Relaxed structures: Cmc21 WP2(021) on P42/mnm MgH2(110)

4 cells of WP2(021) on 5 of MgH2(110), with [3-12] along [1-1-2]; the film is strained by +2.4% and −2.8% in the plane and +0.2% along its normal. The learned potential PET-MAD placed the film on the substrate, for up to three pairs of terminations. DFT then relaxed up to 6 Å on each side of the interface, with the rest of the substrate held and the rest of the film rigid, and the same atoms of each slab alone.

The interface (120 H, 60 Mg, 64 P and 32 W atoms), relaxed in r2SCAN+rVV10:
276
Lattice="-5.9754 6.3181 0 -8.9631 -6.3181 0 0 0 48" pbc="T T F"
H -14.927 -0.009 7.146
H -11.939 -0.009 7.146
H -8.951 -0.009 7.146
H -5.964 -0.009 7.146
H -2.976 -0.009 7.146
Mg -13.435 -0.008 8.243
Mg -10.447 -0.008 8.243
Mg -7.459 -0.008 8.243
Mg -4.472 -0.008 8.243
Mg -1.484 -0.008 8.243
H -10.453 -4.353 8.378
H -7.466 -4.353 8.378
H -10.454 -1.983 8.357
H -7.466 -1.983 8.357
H -4.478 -1.983 8.357
H -10.453 1.965 8.378
H -7.466 1.965 8.378
H -4.478 1.965 8.378
H -7.466 4.335 8.357
H -4.478 4.335 8.357
Mg -8.959 -3.166 8.604
Mg -5.971 -3.166 8.604
Mg -8.959 3.152 8.604
Mg -5.971 3.152 8.604
Mg -2.983 3.152 8.604
H -11.95 -0.009 9.66
H -8.962 -0.009 9.66
H -5.975 -0.009 9.66
H -2.987 -0.009 9.66
H -5.975 6.309 9.66
H -8.962 -3.16 10.447
H -5.974 -3.16 10.447
H -8.962 3.158 10.447
H -5.974 3.158 10.447
H -2.986 3.158 10.447
H -7.468 -5.079 11.643
H -13.444 -1.25 11.65
H -10.456 -1.25 11.65
H -7.468 -1.25 11.65
H -4.481 -1.25 11.65
Mg -11.949 -0.006 11.575
Mg -8.961 -0.006 11.575
Mg -5.973 -0.006 11.575
Mg -2.986 -0.006 11.575
H -10.456 1.239 11.643
H -7.468 1.239 11.643
H -4.481 1.239 11.643
H -1.493 1.239 11.643
H -7.469 5.068 11.65
Mg -5.973 6.312 11.575
Mg -10.457 -3.165 11.682
Mg -7.469 -3.165 11.682
Mg -10.457 3.153 11.682
Mg -7.469 3.153 11.682
Mg -4.482 3.153 11.682
H -8.963 -3.159 12.859
H -5.975 -3.159 12.859
H -8.963 3.159 12.859
H -5.975 3.159 12.859
H -2.988 3.159 12.859
H -11.951 0 13.552
H -8.963 0 13.552
H -5.975 0 13.552
H -2.988 0 13.552
H 0 0 13.552
H -10.457 -4.392 14.785
H -7.469 -4.392 14.785
Mg -8.963 -3.159 14.785
Mg -5.975 -3.159 14.785
H -10.457 -1.926 14.785
H -7.469 -1.926 14.785
H -4.481 -1.926 14.785
Mg -13.445 0 14.785
Mg -10.457 0 14.785
Mg -7.469 0 14.785
Mg -4.481 0 14.785
Mg -1.494 0 14.785
H -10.457 1.926 14.785
H -7.469 1.926 14.785
H -4.481 1.926 14.785
Mg -8.963 3.159 14.785
Mg -5.975 3.159 14.785
Mg -2.988 3.159 14.785
H -7.469 4.392 14.785
H -4.482 4.392 14.785
H -11.951 0 16.018
H -8.963 0 16.018
H -5.975 0 16.018
H -2.988 0 16.018
H 0 0 16.018
H -8.963 -3.159 16.711
H -5.975 -3.159 16.711
H -8.963 3.159 16.711
H -5.975 3.159 16.711
H -2.988 3.159 16.711
H -7.469 -5.085 17.944
Mg -10.457 -3.159 17.944
Mg -7.469 -3.159 17.944
Mg -4.481 -3.159 17.944
H -13.445 -1.233 17.944
H -10.457 -1.233 17.944
H -7.469 -1.233 17.944
H -4.481 -1.233 17.944
Mg -11.951 0 17.944
Mg -8.963 0 17.944
Mg -5.975 0 17.944
Mg -2.988 0 17.944
Mg 0 0 17.944
H -10.457 1.233 17.944
H -7.469 1.233 17.944
H -4.481 1.233 17.944
H -1.494 1.233 17.944
Mg -7.469 3.159 17.944
Mg -4.482 3.159 17.944
H -7.469 5.085 17.944
H -8.963 -3.159 19.177
H -5.975 -3.159 19.177
H -8.963 3.159 19.177
H -5.975 3.159 19.177
H -2.988 3.159 19.177
H -11.951 0 19.87
H -8.963 0 19.87
H -5.975 0 19.87
H -2.988 0 19.87
H 0 0 19.87
Mg -5.992 -3.168 21.04
H -10.459 1.929 21.043
Mg -8.988 3.149 21.049
H -10.442 -4.397 21.077
H -7.496 -4.389 21.078
Mg -11.934 -3.17 21.06
Mg -8.977 -3.166 21.112
H -10.448 -1.919 21.1
H -7.499 -1.928 21.124
H -4.478 -1.934 21.093
Mg -13.457 0 21.118
Mg -10.461 0.006 21.096
H -4.485 1.915 21.09
Mg -5.947 3.151 21.055
H -4.477 4.382 21.097
Mg -7.454 -0.016 21.183
Mg -4.482 -0.011 21.184
Mg -1.493 0.01 21.173
H -7.46 1.935 21.203
H -7.467 4.363 21.207
H -11.954 0.069 22.305
H -14.918 -0.009 22.366
H -2.986 -0.009 22.422
H -9.003 0.099 22.363
H -5.957 -0.052 22.46
H -6.002 -3.193 22.876
H -2.933 3.076 22.909
H -9.07 3.085 23.002
H -5.878 3.062 23.026
H -9.011 -3.159 23.109
Mg -7.48 3.08 23.905
H -13.451 -1.275 24.028
Mg -7.441 -3.1 24.133
H -7.621 -1.201 24.14
H -1.392 1.215 24.111
Mg -4.364 3.1 24.11
Mg -4.602 -3.133 24.153
H -10.543 -1.203 24.161
Mg -12.01 -0.047 24.219
H -7.459 -5.055 24.322
Mg -10.555 -3.153 24.318
Mg -9.05 0.046 24.295
H -10.601 1.294 24.342
H -7.367 4.916 24.25
H -4.275 -1.255 24.372
H -4.539 1.159 24.444
H -7.451 1.277 24.391
Mg -5.941 6.259 24.383
Mg -2.9 0.056 24.454
Mg -5.971 -0.267 24.622
H -5.99 -2.674 25.191
H -3.126 3.225 25.376
H -8.855 3.302 25.561
H -5.521 2.507 26.041
H -6.865 -3.876 26.27
P -9.788 -3.126 26.764
P -9.016 0.035 26.84
P -1.725 0.059 26.836
P -14.471 -0.384 27.049
P -8.407 3.206 26.967
P -6.881 -0.415 27.103
P -6.274 2.745 27.243
P -7.755 -3.603 27.333
P -12.301 -2.55 28.334
P -11.584 0.567 28.313
P -4.84 -2.556 28.354
P -4.099 0.644 28.381
W -10.174 -1.373 28.524
W -2.74 -1.348 28.596
W -9.467 1.749 28.573
W -1.974 1.799 28.553
W -6.39 1.106 29.049
W -5.641 4.296 28.998
W -7.907 -5.275 29.069
W -7.106 -2.012 29.054
P -9.164 -3.259 29.819
P -8.429 -0.104 29.818
P -0.973 -0.097 29.823
P -7.684 3.069 29.822
P -5.011 2.463 30.65
P -6.511 -3.866 30.652
P -13.216 -0.714 30.677
P -5.753 -0.702 30.687
P -11.148 -1.155 30.857
P -3.691 -1.138 30.881
P -10.427 1.996 30.872
P -2.947 2.012 30.862
P -9.213 -3.239 31.974
P -8.466 -0.079 31.972
P -0.996 -0.078 31.975
P -7.72 3.079 31.983
W -7.787 -5.235 32.292
W -7.04 -2.076 32.292
W -6.293 1.083 32.292
W -5.546 4.242 32.292
W -11.473 -2.748 32.769
W -4.004 -2.748 32.769
W -10.726 0.411 32.769
W -3.257 0.411 32.769
P -6.038 -3.964 33.539
P -12.761 -0.805 33.539
P -5.291 -0.805 33.539
P -4.544 2.354 33.539
P -10.096 -1.409 34.358
P -2.627 -1.409 34.358
P -9.349 1.75 34.358
P -1.88 1.75 34.358
P -8.761 -4.988 34.573
P -8.014 -1.829 34.573
P -7.267 1.33 34.573
P -6.52 4.489 34.573
P -6.057 -3.93 35.687
P -12.779 -0.771 35.687
P -5.31 -0.771 35.687
P -4.563 2.388 35.687
W -11.358 -2.767 36.003
W -10.611 0.392 36.003
W -3.142 0.392 36.003
W -9.864 3.551 36.003
W -8.378 -3.429 36.466
W -7.631 -0.27 36.466
W -6.884 2.889 36.466
W -6.137 6.048 36.466
P -10.386 -4.641 37.331
P -9.64 -1.482 37.331
P -2.17 -1.482 37.331
P -8.893 1.677 37.331
P -7.706 -5.252 37.99
P -6.959 -2.093 37.99
P -6.212 1.066 37.99
P -5.465 4.225 37.99
P -12.367 -2.546 38.252
P -4.898 -2.546 38.252
P -11.62 0.613 38.252
P -4.151 0.613 38.252
W -8.222 -3.464 39.54
W -7.475 -0.305 39.54
W -6.728 2.854 39.54
W -5.981 6.013 39.54
P -10.446 -4.622 39.566
P -9.699 -1.462 39.566
P -2.23 -1.462 39.566
P -8.952 1.697 39.566
W -12.045 -0.96 40.032
W -4.576 -0.96 40.032
W -11.298 2.199 40.032
W -3.829 2.199 40.032
P -6.542 -2.177 40.91
P -13.264 0.982 40.91
P -5.795 0.982 40.91
P -5.048 4.141 40.91

The strained slab of Cmc21 WP2(021) alone (64 P and 32 W atoms), relaxed in r2SCAN+rVV10:
96
Lattice="-5.9754 6.3181 0 -8.9631 -6.3181 0 0 0 28" pbc="T T F"
P -10.113 -3.048 6.939
P -9.529 0.148 6.896
P -2.01 0.136 6.908
P -8.629 3.266 6.939
P -7.986 -3.53 7.426
P -6.504 2.788 7.431
P -7.461 -0.323 7.538
P -5.898 5.981 7.507
P -12.315 -2.565 8.611
P -4.85 -2.563 8.613
P -11.575 0.591 8.625
P -4.109 0.589 8.615
W -10.206 -1.366 8.763
W -2.741 -1.368 8.761
W -9.468 1.786 8.765
W -1.997 1.787 8.761
W -7.918 -5.218 9.256
W -7.176 -2.055 9.264
W -6.431 1.101 9.26
W -5.676 4.26 9.259
P -9.164 -3.278 10.051
P -8.422 -0.117 10.079
P -0.951 -0.122 10.067
P -7.67 3.043 10.053
P -6.524 -3.88 10.897
P -13.243 -0.718 10.89
P -5.774 -0.719 10.891
P -5.029 2.439 10.897
P -11.171 -1.161 11.089
P -3.702 -1.159 11.089
P -10.423 2.004 11.089
P -2.954 2.002 11.088
P -9.234 -3.249 12.207
P -8.486 -0.09 12.231
P -1.017 -0.09 12.222
P -7.74 3.07 12.208
W -7.806 -5.244 12.522
W -7.06 -2.085 12.522
W -6.313 1.074 12.522
W -5.566 4.233 12.522
W -11.492 -2.757 13
W -4.023 -2.757 13
W -10.745 0.402 13
W -3.276 0.402 13
P -6.058 -3.973 13.769
P -12.78 -0.814 13.769
P -5.311 -0.814 13.769
P -4.564 2.345 13.769
P -10.115 -1.418 14.588
P -2.646 -1.418 14.588
P -9.368 1.741 14.588
P -1.899 1.741 14.588
P -8.78 -4.998 14.803
P -8.033 -1.839 14.803
P -7.287 1.32 14.803
P -6.54 4.479 14.803
P -6.076 -3.939 15.917
P -12.799 -0.78 15.917
P -5.33 -0.78 15.917
P -4.583 2.379 15.917
W -11.378 -2.777 16.234
W -10.631 0.382 16.234
W -3.161 0.382 16.234
W -9.884 3.542 16.234
W -8.397 -3.438 16.696
W -7.65 -0.279 16.696
W -6.903 2.88 16.696
W -6.157 6.039 16.696
P -10.406 -4.65 17.561
P -9.659 -1.491 17.561
P -2.19 -1.491 17.561
P -8.912 1.668 17.561
P -7.725 -5.261 18.22
P -6.978 -2.102 18.22
P -6.231 1.057 18.22
P -5.485 4.216 18.22
P -12.386 -2.555 18.483
P -4.917 -2.555 18.483
P -11.64 0.604 18.483
P -4.17 0.604 18.483
P -10.466 -4.631 19.796
W -8.242 -3.473 19.77
P -9.719 -1.472 19.796
P -2.25 -1.472 19.796
W -7.495 -0.314 19.77
P -8.972 1.687 19.796
W -6.748 2.845 19.77
W -6.001 6.004 19.77
W -12.064 -0.97 20.262
W -4.595 -0.97 20.262
W -11.317 2.189 20.262
W -3.848 2.189 20.262
P -6.561 -2.187 21.14
P -13.283 0.972 21.14
P -5.814 0.972 21.14
P -5.067 4.131 21.14
